Relaxed crystal structures

BiGaSe2 (R-3m), relaxed in r2SCAN+rVV10:
{"group": "R-3m", "cell": {"a": 4.184, "c": 20.4}, "sites": [["Bi", "3a", 0, 0, 0], ["Ga", "3b", 0, 0, 0.5], ["Se", "6c", 0, 0, 0.2489]]}

Bi2Se3 (P63cm), relaxed in r2SCAN+rVV10:
{"group": "P6_3cm", "cell": {"a": 6.921, "c": 7.462}, "sites": [["Bi", "4b", "1/3", "2/3", 0.195], ["Se", "6c", 0.3241, 0, -0.0087]]}

TlBiSe2 (R-3m), relaxed in r2SCAN+rVV10:
{"group": "R-3m", "cell": {"a": 4.204, "c": 46.878}, "sites": [["Tl", "6c", 0, 0, 0.694], ["Se", "6c", 0, 0, 0.0643], ["Bi", "6c", 0, 0, 0.4385], ["Se", "6c", 0, 0, 0.8037]]}

BiInSe2 (R-3m), relaxed in r2SCAN+rVV10:
{"group": "R-3m", "cell": {"a": 4.196, "c": 44.797}, "sites": [["In", "6c", 0, 0, 0.6896], ["Se", "6c", 0, 0, 0.0583], ["Bi", "6c", 0, 0, 0.4356], ["Se", "6c", 0, 0, 0.8022]]}

BiInSe2 (P-3m1), relaxed in r2SCAN+rVV10:
{"group": "P-3m1", "cell": {"a": 4.126, "c": 15.713}, "sites": [["In", "2d", "2/3", "1/3", 0.0775], ["Se", "2d", "1/3", "2/3", 0.1855], ["Bi", "2c", 0, 0, 0.3118], ["Se", "2d", "2/3", "1/3", 0.4102]]}

TlBiSe2 (R-3m), relaxed in r2SCAN+rVV10:
{"group": "R-3m", "cell": {"a": 4.135, "c": 48.611}, "sites": [["Tl", "6c", 0, 0, 0.3608], ["Se", "6c", 0, 0, 0.0648], ["Bi", "6c", 0, 0, 0.439], ["Se", "6c", 0, 0, 0.8044]]}

TlBiSe2 (P-3m1), relaxed in r2SCAN+rVV10:
{"group": "P-3m1", "cell": {"a": 4.173, "c": 15.978}, "sites": [["Tl", "2d", "2/3", "1/3", 0.0863], ["Se", "2d", "1/3", "2/3", 0.1969], ["Bi", "2c", 0, 0, 0.3175], ["Se", "2d", "2/3", "1/3", 0.4126]]}

TlBiSe2 (R-3m), relaxed in r2SCAN+rVV10:
{"group": "R-3m", "cell": {"a": 4.122, "c": 49.419}, "sites": [["Tl", "6c", 0, 0, 0.3624], ["Se", "6c", 0, 0, 0.7328], ["Bi", "6c", 0, 0, 0.4399], ["Se", "6c", 0, 0, 0.1381]]}

TlBiSe2 (P-3m1), relaxed in r2SCAN+rVV10:
{"group": "P-3m1", "cell": {"a": 4.129, "c": 16.424}, "sites": [["Tl", "2d", "2/3", "1/3", 0.0814], ["Se", "2c", 0, 0, 0.1922], ["Bi", "2d", "2/3", "1/3", 0.3134], ["Se", "2d", "1/3", "2/3", 0.4081]]}

TlBiSe2 (R-3m), relaxed in PBE:
{"group": "R-3m", "cell": {"a": 4.197, "c": 51.992}, "sites": [["Tl", "6c", 0, 0, 0.3622], ["Se", "6c", 0, 0, 0.0642], ["Bi", "6c", 0, 0, 0.436], ["Se", "6c", 0, 0, 0.7993]]}
